Relaxed surfaces of Cs2Au4Cd5 (Fmmm)

Miller indices refer to the conventional cell with roughly a = 6.8 Å, b = 13.0 Å, c = 15.3 Å. A slab's termination, or an adsorbate's site, needn't be the most stable one. Unless it was free, the lattice is the bulk crystal's, which may come from another functional.

A (010) slab (8 Au, 10 Cd and 4 Cs atoms), relaxed in r2SCAN with the first 9 atoms held:
22
Lattice="6.708 0 0 3.354 7.6617 0 0 0 26.9648" pbc="T T F"
Cd 3.354 0 12.492
Cs 6.708 2.324 12.492
Cs 3.354 5.338 12.492
Au 3.354 1.945 14.473
Au 6.708 5.717 14.473
Cd 1.677 0 15.634
Cd 5.031 0 15.634
Cd 1.677 3.831 15.634
Cd 5.031 3.831 15.634
Au 6.708 1.766 8.812
Au 3.354 5.896 8.812
Cd 1.96 0 9.313
Cd 4.748 0 9.313
Cd 1.677 3.831 9.273
Cd 5.031 3.831 9.273
Au 3.354 2.068 10.682
Au 6.708 5.594 10.682
Au 6.708 1.98 16.842
Au 3.354 5.681 16.842
Cs 3.354 2.289 18.658
Cs 6.708 5.372 18.658
Cd 0 0 18.762

A (111) slab (16 Au, 20 Cd and 8 Cs atoms), relaxed in r2SCAN with the first 14 atoms held:
44
Lattice="8.3637 0 0 -2.6901 13.9872 0 0 0 27.4204" pbc="T T F"
Cd 2.837 4.172 12.33
Cd 1.492 11.165 12.33
Au 0.437 5.557 12.521
Au -0.908 12.551 12.521
Cs 4.89 0.94 12.873
Cs 3.545 7.934 12.873
Cd 6.346 4.847 13.71
Cd 5.001 11.84 13.71
Cs 0.784 1.759 14.547
Cs -0.561 8.753 14.547
Au 3.892 4.136 14.9
Au 2.547 11.13 14.9
Cd 1.492 5.522 15.09
Cd 0.147 12.515 15.09
Cd -1.453 9.094 8.418
Cs 0.629 12.899 8.819
Cs 1.837 5.907 8.869
Au 4.828 7.728 9.726
Au 6.221 0.895 9.849
Cd 3.039 9.781 9.85
Cd 4.328 2.836 9.865
Au 1.708 2.323 10.64
Au 0.368 9.376 10.553
Cd 0.216 0.072 10.912
Cd 7.461 3.391 10.958
Au 5.19 5.196 11.037
Cd -1.166 7.139 11.036
Cd 6.122 10.559 10.963
Au 3.796 12.214 10.962
Cd 4.15 9.548 16.385
Au -2.207 11.491 16.384
Cd 5.458 2.628 16.508
Au -0.812 4.473 16.459
Cd 5.226 6.128 16.457
Cd 3.886 13.296 16.462
Au 3.965 0.377 16.78
Au 2.615 7.31 16.868
Au 7.816 1.804 17.571
Cd -0.056 6.906 17.57
Cd -1.345 13.851 17.556
Au 6.519 8.959 17.694
Cs 2.355 3.787 18.602
Cs 1.147 10.78 18.552
Cd 4.437 7.593 19.003

A (133) slab (16 Au, 20 Cd and 8 Cs atoms), relaxed in r2SCAN with the first 20 atoms held:
44
Lattice="9.9081 0 0 3.9836 11.1734 0 0 0 27.3172" pbc="T T F"
Au 4.232 3.931 11.409
Au 2.76 0.13 11.567
Cs 5.781 7.512 11.704
Cd 0 0 11.836
Cd 1.992 5.587 11.836
Cs 8.111 3.661 11.967
Au 11.132 11.044 12.104
Au 9.66 7.243 12.263
Cd 4.954 1.51 12.565
Cd 11.9 8.607 13.294
Cd 4.954 4.531 14.023
Au 4.232 9.971 14.325
Au 2.76 6.17 14.484
Cs 1.797 2.38 14.621
Cd 7.916 0.454 14.752
Cd 9.908 6.041 14.752
Cs 8.111 9.702 14.884
Au 7.148 5.911 15.021
Au 5.676 2.11 15.179
Cd 4.954 7.551 15.481
Cd 8.985 3.735 8.416
Cs 5.562 1.502 8.667
Cs 11.977 8.873 8.75
Au 7.779 9.08 8.791
Cd 3.955 5.183 8.942
Au 6.662 5.167 8.897
Cd 5.716 10.873 8.964
Au 11.18 5.188 9.188
Au 9.399 1.253 9.439
Cd 8.918 6.713 9.563
Cd 1.938 2.609 10.272
Cd 8.953 9.661 11.206
Cd 7.972 3.468 16.282
Cd 4.946 10.538 17.023
Au 10.372 4.843 17.185
Au 8.637 0.925 17.377
Cd 5.955 0.702 17.585
Cd 8.223 6.552 17.579
Au 3.232 0.926 17.701
Cs 4.385 4.507 17.927
Au 6 8.146 17.923
Cs 11.944 8.288 17.962
Cd 0.925 2.364 18.161
Cd 8.209 9.619 18.614

A (130) slab (28 Au, 35 Cd and 14 Cs atoms), relaxed in r2SCAN:
77
Lattice="11.8623 0 0 0 15.3234 0 0 0 27.2314" pbc="T T F"
Cs 2.444 2.837 8.01
Cs 2.444 12.487 8.01
Cd 8.212 7.662 8.408
Cd 9.064 0 8.452
Cd 8.367 3.58 8.546
Cd 8.367 11.744 8.546
Cd 2.761 7.662 8.566
Au 6.62 1.416 8.692
Au 6.62 13.908 8.692
Au 10.686 2.246 9.107
Au 10.686 13.078 9.107
Cd 0.23 0 9.694
Cd 4.685 0 10.034
Cd 5.571 3.673 9.959
Cd 5.571 11.651 9.959
Cs 11.409 5.581 10.119
Cs 11.409 9.742 10.119
Au 3.649 5.616 10.221
Au 7.577 5.616 10.249
Cd 5.591 7.662 10.161
Au 3.649 9.707 10.221
Au 7.577 9.708 10.249
Au 0.365 2.018 11.553
Au 0.365 13.305 11.553
Cd 2.38 0 11.892
Cs 8.495 2.185 11.898
Cd 2.484 3.777 11.891
Cd 2.701 7.662 11.948
Cd 8.447 7.662 11.917
Cd 2.484 11.546 11.891
Cs 8.495 13.138 11.898
Au 4.545 1.948 12.019
Au 4.545 13.376 12.019
Au 9.604 5.691 13.469
Au 9.604 9.633 13.469
Cd 5.69 0 13.616
Cd 11.621 0 13.616
Cd 11.621 3.765 13.616
Cs 5.69 5.242 13.616
Cd 11.621 7.662 13.616
Cs 5.69 10.081 13.616
Cd 11.621 11.559 13.616
Au 1.776 5.691 13.763
Au 1.776 9.633 13.763
Au 6.835 1.948 15.212
Au 6.835 13.376 15.212
Cd 9 0 15.339
Cs 2.885 2.185 15.333
Cd 8.896 3.777 15.34
Cd 2.933 7.662 15.315
Cd 8.679 7.662 15.283
Cd 8.896 11.546 15.34
Cs 2.885 13.138 15.333
Au 11.015 2.018 15.679
Au 11.015 13.305 15.679
Au 3.803 5.616 16.982
Au 7.731 5.616 17.01
Au 3.803 9.708 16.982
Au 7.731 9.707 17.01
Cs 11.834 5.581 17.113
Cd 5.789 7.662 17.07
Cs 11.834 9.742 17.113
Cd 6.695 0 17.198
Cd 5.809 3.673 17.272
Cd 5.809 11.651 17.272
Cd 11.15 0 17.538
Au 0.694 2.246 18.124
Au 0.694 13.078 18.124
Au 4.76 1.416 18.539
Au 4.76 13.908 18.539
Cd 3.013 3.58 18.685
Cd 8.619 7.662 18.666
Cd 3.013 11.744 18.685
Cd 2.316 0 18.779
Cd 3.168 7.662 18.824
Cs 8.936 2.837 19.221
Cs 8.936 12.487 19.221
